Relaxed structures from a DFT study of SF6 adsorbed on amorphous Al2O3 with 7.2 OH per nm²

They can include metastable forms and reference structures, such as a clean host or a free molecule. Learned potentials proposed many of the starting structures, and made any amorphous part.

A slab (Al36F6H14O61S), relaxed in r2SCAN+rVV10 with the first 52 atoms held:
118
Lattice="10.3634 0 0 -0.0736 10.699 0 0 0 33" pbc="T T F"
H 0.559 4.656 5
H 9.607 0.713 5.199
H 5.632 10.403 5.731
O 0.467 5.129 5.829
O 9.748 10.666 5.761
H 9.216 6.821 6.071
O 5.081 10.394 6.52
H 5.85 3.325 6.611
H 1.074 0.032 6.696
O 8.667 6.339 6.703
O 9.895 2.857 6.856
O 7.309 9.059 6.923
O 7.394 1.112 7.008
O 5.21 2.731 7.013
O 2.407 3.369 7.13
Al 9.449 4.684 7.081
Al 1.776 5.05 7.104
O 2.843 6.349 7.106
Al 8.641 10.293 7.097
O 1.708 0.529 7.281
Al 1.059 2.227 7.485
Al 5.694 1.061 7.626
O 7.882 4.029 7.639
O 9.609 8.793 7.656
Al 5.698 9.097 7.78
Al 8.473 2.212 7.85
Al 8.071 7.673 7.858
O 3.776 9.044 8.201
Al 3.864 3.176 8.336
O 0.419 4.942 8.326
O 9.387 0.712 8.424
Al 3.141 7.388 8.432
O 4.031 1.361 8.509
O 6.329 7.542 8.528
Al 2.936 10.63 8.5
O 5.972 10.427 8.972
Al 6.879 4.149 9.114
O 0.801 2.328 9.245
O 5.134 4.168 9.174
Al 10.305 8.272 9.16
O 1.593 7.613 9.329
O 9.011 7.104 9.36
O 7.605 2.534 9.503
O 2.728 4.054 9.619
Al 0.226 0.58 9.739
O 4.096 6.629 9.674
Al 0.954 4.024 9.782
O 1.936 10.629 9.955
O 7.274 5.504 10.122
Al 5.875 6.843 10.183
O 9.971 9.604 10.252
Al 4.009 4.947 10.604
Al 5.878 10.119 10.639
Al 8.894 5.928 10.706
O 10.069 4.554 10.958
Al 8.006 1.816 11.093
Al 1.99 7.278 11.078
O 9.727 1.313 11.204
O 6.367 8.451 11.194
O 4.38 10.545 11.494
O 6.87 0.553 11.582
O 2.478 5.654 11.566
O 5.235 5.975 11.62
O 0.28 7.432 11.669
Al 2.546 10.399 11.684
O 4.491 3.603 11.81
Al 10.1 9.137 11.902
O 2.746 8.531 12.064
O 7.606 3.12 12.177
O 2.3 1.44 12.303
O 8.626 5.928 12.515
O 0.89 10.239 12.525
Al 0.373 1.224 12.721
Al 3.505 2.549 12.798
Al 6.013 3.34 12.809
Al 9.703 4.347 12.834
Al 7.072 8.511 12.872
Al 5.363 0.231 13.032
O 8.821 8.61 12.955
Al 2.258 5.4 13.296
Al 5.143 6.152 13.323
O 0.22 2.889 13.364
O 5.059 1.908 13.49
Al 9.954 7.05 13.458
O 0.559 5.526 13.555
H 1.617 3.341 13.832
O 2.578 3.72 13.798
O 6.499 7.149 13.804
O 6.621 9.986 13.788
O 9.422 0.838 13.949
O 6.037 4.723 13.934
O 3.499 6.555 13.886
Al 2.853 8.348 13.932
O 3.902 9.979 13.897
Al 7.654 5.631 14.103
O 0.992 8.052 14.173
O 8.65 4.159 14.36
Al 8.023 10.664 14.686
Al 9.24 2.51 14.78
O 8.859 6.761 14.947
H 3.934 10.048 14.868
H 0.853 8.358 15.078
O 7.593 1.608 15.273
H 8.562 7.605 15.347
F 2.853 1.492 15.694
O 3.019 8.617 15.691
O 8.404 9.422 15.839
H 6.978 1.871 15.957
O 10.145 2.435 16.251
F 4.489 2.897 16.268
H 3.067 7.872 16.289
F 4.728 0.711 16.61
H 8.941 9.657 16.598
H 0.028 3.248 16.689
S 3.641 1.797 17.02
F 2.588 2.885 17.418
F 2.82 0.696 17.766
F 4.455 2.089 18.338

A slab (Al36F6H14O61S), relaxed in r2SCAN+rVV10 with the first 52 atoms held:
118
Lattice="10.3634 0 0 -0.0736 10.699 0 0 0 33" pbc="T T F"
H 0.559 4.656 5
H 9.607 0.713 5.199
H 5.632 10.403 5.731
O 0.467 5.129 5.829
O 9.748 10.666 5.761
H 9.216 6.821 6.071
O 5.081 10.394 6.52
H 5.85 3.325 6.611
H 1.074 0.032 6.696
O 8.667 6.339 6.703
O 9.895 2.857 6.856
O 7.309 9.059 6.923
O 7.394 1.112 7.008
O 5.21 2.731 7.013
O 2.407 3.369 7.13
Al 9.449 4.684 7.081
Al 1.776 5.05 7.104
O 2.843 6.349 7.106
Al 8.641 10.293 7.097
O 1.708 0.529 7.281
Al 1.059 2.227 7.485
Al 5.694 1.061 7.626
O 7.882 4.029 7.639
O 9.609 8.793 7.656
Al 5.698 9.097 7.78
Al 8.473 2.212 7.85
Al 8.071 7.673 7.858
O 3.776 9.044 8.201
Al 3.864 3.176 8.336
O 0.419 4.942 8.326
O 9.387 0.712 8.424
Al 3.141 7.388 8.432
O 4.031 1.361 8.509
O 6.329 7.542 8.528
Al 2.936 10.63 8.5
O 5.972 10.427 8.972
Al 6.879 4.149 9.114
O 0.801 2.328 9.245
O 5.134 4.168 9.174
Al 10.305 8.272 9.16
O 1.593 7.613 9.329
O 9.011 7.104 9.36
O 7.605 2.534 9.503
O 2.728 4.054 9.619
Al 0.226 0.58 9.739
O 4.096 6.629 9.674
Al 0.954 4.024 9.782
O 1.936 10.629 9.955
O 7.274 5.504 10.122
Al 5.875 6.843 10.183
O 9.971 9.604 10.252
Al 4.009 4.947 10.604
Al 5.888 10.121 10.641
Al 8.893 5.935 10.701
O 10.054 4.546 10.952
Al 8.016 1.817 11.088
Al 1.986 7.267 11.082
O 9.744 1.327 11.214
O 6.373 8.448 11.191
O 4.388 10.534 11.495
O 6.889 0.552 11.575
O 2.476 5.651 11.569
O 5.234 5.972 11.622
O 0.263 7.418 11.66
Al 2.553 10.395 11.687
O 4.514 3.568 11.767
Al 10.095 9.121 11.897
O 2.729 8.533 12.061
O 7.635 3.124 12.18
O 2.31 1.424 12.329
O 8.609 5.925 12.512
O 0.877 10.224 12.534
Al 0.399 1.204 12.716
Al 3.494 2.588 12.831
Al 6.013 3.333 12.779
Al 9.67 4.358 12.808
Al 7.062 8.503 12.872
Al 5.348 0.231 13.038
O 8.814 8.616 12.962
O 0.303 2.915 13.336
Al 2.265 5.357 13.312
Al 5.125 6.14 13.327
O 5.075 1.909 13.49
O 0.545 5.51 13.534
Al 9.954 7.036 13.46
H 1.242 3.251 13.657
O 2.627 3.743 13.796
O 6.487 7.143 13.807
O 6.623 9.989 13.783
O 9.408 0.919 13.938
O 6.043 4.713 13.918
O 3.489 6.571 13.883
Al 2.843 8.337 13.933
O 3.902 9.968 13.898
Al 7.639 5.626 14.094
O 0.977 8.042 14.171
O 8.653 4.135 14.345
Al 8.043 10.65 14.654
Al 9.161 2.51 14.868
O 8.851 6.736 14.943
H 3.92 10.039 14.87
H 0.821 8.391 15.057
H 8.568 7.582 15.349
O 7.6 1.558 15.351
F 2.875 1.485 15.713
O 2.987 8.637 15.692
O 8.488 9.412 15.788
H 6.92 1.784 15.985
O 10.134 2.478 16.282
F 4.506 2.906 16.262
H 3.006 7.899 16.3
F 4.762 0.725 16.624
H 0.213 3.272 16.576
H 8.944 9.665 16.593
S 3.669 1.811 17.027
F 2.609 2.895 17.424
F 2.861 0.711 17.792
F 4.488 2.12 18.34

A slab (Al36F6H14O61S), relaxed in r2SCAN+rVV10 with the first 52 atoms held:
118
Lattice="10.3634 0 0 -0.0736 10.699 0 0 0 33" pbc="T T F"
H 0.559 4.656 5
H 9.607 0.713 5.199
H 5.632 10.403 5.731
O 0.467 5.129 5.829
O 9.748 10.666 5.761
H 9.216 6.821 6.071
O 5.081 10.394 6.52
H 5.85 3.325 6.611
H 1.074 0.032 6.696
O 8.667 6.339 6.703
O 9.895 2.857 6.856
O 7.309 9.059 6.923
O 7.394 1.112 7.008
O 5.21 2.731 7.013
O 2.407 3.369 7.13
Al 9.449 4.684 7.081
Al 1.776 5.05 7.104
O 2.843 6.349 7.106
Al 8.641 10.293 7.097
O 1.708 0.529 7.281
Al 1.059 2.227 7.485
Al 5.694 1.061 7.626
O 7.882 4.029 7.639
O 9.609 8.793 7.656
Al 5.698 9.097 7.78
Al 8.473 2.212 7.85
Al 8.071 7.673 7.858
O 3.776 9.044 8.201
Al 3.864 3.176 8.336
O 0.419 4.942 8.326
O 9.387 0.712 8.424
Al 3.141 7.388 8.432
O 4.031 1.361 8.509
O 6.329 7.542 8.528
Al 2.936 10.63 8.5
O 5.972 10.427 8.972
Al 6.879 4.149 9.114
O 0.801 2.328 9.245
O 5.134 4.168 9.174
Al 10.305 8.272 9.16
O 1.593 7.613 9.329
O 9.011 7.104 9.36
O 7.605 2.534 9.503
O 2.728 4.054 9.619
Al 0.226 0.58 9.739
O 4.096 6.629 9.674
Al 0.954 4.024 9.782
O 1.936 10.629 9.955
O 7.274 5.504 10.122
Al 5.875 6.843 10.183
O 9.971 9.604 10.252
Al 4.009 4.947 10.604
Al 5.888 10.121 10.641
Al 8.893 5.935 10.701
O 10.054 4.546 10.952
Al 8.016 1.817 11.088
Al 1.986 7.267 11.082
O 9.744 1.327 11.214
O 6.373 8.448 11.192
O 4.388 10.534 11.495
O 6.889 0.552 11.575
O 2.476 5.65 11.569
O 5.234 5.972 11.622
O 0.263 7.418 11.66
Al 2.553 10.395 11.687
O 4.514 3.568 11.767
Al 10.095 9.121 11.897
O 2.73 8.533 12.061
O 7.635 3.124 12.18
O 2.31 1.423 12.329
O 8.609 5.925 12.512
O 0.877 10.224 12.534
Al 0.399 1.204 12.716
Al 3.494 2.588 12.832
Al 6.013 3.333 12.779
Al 9.67 4.358 12.808
Al 7.062 8.503 12.873
Al 5.348 0.23 13.038
O 8.814 8.616 12.962
O 0.303 2.915 13.336
Al 2.265 5.356 13.312
Al 5.125 6.14 13.327
O 5.075 1.908 13.49
O 0.545 5.51 13.534
Al 9.954 7.036 13.46
H 1.243 3.25 13.657
O 2.628 3.743 13.797
O 6.488 7.143 13.807
O 6.623 9.99 13.784
O 9.409 0.919 13.939
O 6.043 4.712 13.918
O 3.489 6.571 13.882
Al 2.843 8.336 13.933
O 3.904 9.966 13.899
Al 7.639 5.626 14.095
O 0.977 8.042 14.171
O 8.653 4.135 14.345
Al 8.043 10.65 14.655
Al 9.162 2.51 14.868
O 8.852 6.736 14.944
H 3.923 10.037 14.87
H 0.821 8.39 15.057
H 8.568 7.582 15.349
O 7.602 1.558 15.354
F 2.881 1.477 15.719
O 2.988 8.636 15.692
O 8.489 9.412 15.789
H 6.92 1.785 15.985
O 10.136 2.479 16.281
F 4.513 2.891 16.28
H 3.005 7.898 16.3
F 4.771 0.706 16.616
H 0.221 3.272 16.572
H 8.944 9.665 16.594
S 3.679 1.787 17.035
F 2.621 2.866 17.447
F 2.874 0.679 17.79
F 4.502 2.081 18.348

A slab (Al36F6H14O61S), relaxed in r2SCAN+rVV10 with the first 52 atoms held:
118
Lattice="10.3634 0 0 -0.0736 10.699 0 0 0 33" pbc="T T F"
H 0.559 4.656 5
H 9.607 0.713 5.199
H 5.632 10.403 5.731
O 0.467 5.129 5.829
O 9.748 10.666 5.761
H 9.216 6.821 6.071
O 5.081 10.394 6.52
H 5.85 3.325 6.611
H 1.074 0.032 6.696
O 8.667 6.339 6.703
O 9.895 2.857 6.856
O 7.309 9.059 6.923
O 7.394 1.112 7.008
O 5.21 2.731 7.013
O 2.407 3.369 7.13
Al 9.449 4.684 7.081
Al 1.776 5.05 7.104
O 2.843 6.349 7.106
Al 8.641 10.293 7.097
O 1.708 0.529 7.281
Al 1.059 2.227 7.485
Al 5.694 1.061 7.626
O 7.882 4.029 7.639
O 9.609 8.793 7.656
Al 5.698 9.097 7.78
Al 8.473 2.212 7.85
Al 8.071 7.673 7.858
O 3.776 9.044 8.201
Al 3.864 3.176 8.336
O 0.419 4.942 8.326
O 9.387 0.712 8.424
Al 3.141 7.388 8.432
O 4.031 1.361 8.509
O 6.329 7.542 8.528
Al 2.936 10.63 8.5
O 5.972 10.427 8.972
Al 6.879 4.149 9.114
O 0.801 2.328 9.245
O 5.134 4.168 9.174
Al 10.305 8.272 9.16
O 1.593 7.613 9.329
O 9.011 7.104 9.36
O 7.605 2.534 9.503
O 2.728 4.054 9.619
Al 0.226 0.58 9.739
O 4.096 6.629 9.674
Al 0.954 4.024 9.782
O 1.936 10.629 9.955
O 7.274 5.504 10.122
Al 5.875 6.843 10.183
O 9.971 9.604 10.252
Al 4.009 4.947 10.604
Al 5.888 10.121 10.641
Al 8.893 5.935 10.701
O 10.054 4.546 10.952
Al 8.016 1.817 11.088
Al 1.986 7.267 11.082
O 9.744 1.327 11.214
O 6.373 8.448 11.192
O 4.388 10.534 11.495
O 6.89 0.552 11.575
O 2.476 5.651 11.569
O 5.234 5.972 11.622
O 0.263 7.418 11.66
Al 2.553 10.395 11.687
O 4.514 3.568 11.767
Al 10.094 9.121 11.897
O 2.729 8.533 12.061
O 7.635 3.124 12.18
O 2.31 1.423 12.329
O 8.609 5.925 12.512
O 0.877 10.224 12.534
Al 0.399 1.203 12.716
Al 3.494 2.588 12.831
Al 6.013 3.333 12.779
Al 9.67 4.358 12.808
Al 7.062 8.503 12.872
Al 5.347 0.23 13.038
O 8.814 8.616 12.962
O 0.303 2.915 13.336
Al 2.265 5.357 13.312
Al 5.125 6.14 13.327
O 5.074 1.908 13.49
O 0.545 5.51 13.534
Al 9.954 7.036 13.46
H 1.242 3.251 13.657
O 2.627 3.743 13.796
O 6.487 7.143 13.807
O 6.622 9.989 13.783
O 9.408 0.919 13.938
O 6.043 4.712 13.918
O 3.489 6.571 13.883
Al 2.843 8.337 13.933
O 3.902 9.968 13.899
Al 7.639 5.626 14.094
O 0.977 8.042 14.171
O 8.653 4.135 14.345
Al 8.042 10.65 14.654
Al 9.161 2.51 14.867
O 8.851 6.736 14.943
H 3.92 10.038 14.87
H 0.823 8.387 15.059
H 8.568 7.582 15.349
O 7.6 1.558 15.351
F 2.878 1.485 15.714
O 2.987 8.636 15.692
O 8.487 9.413 15.789
H 6.918 1.786 15.983
O 10.134 2.477 16.282
F 4.513 2.897 16.272
H 3.009 7.897 16.299
F 4.76 0.714 16.625
H 0.217 3.269 16.575
H 8.943 9.666 16.593
S 3.67 1.801 17.031
F 2.615 2.889 17.431
F 2.857 0.702 17.79
F 4.488 2.102 18.346
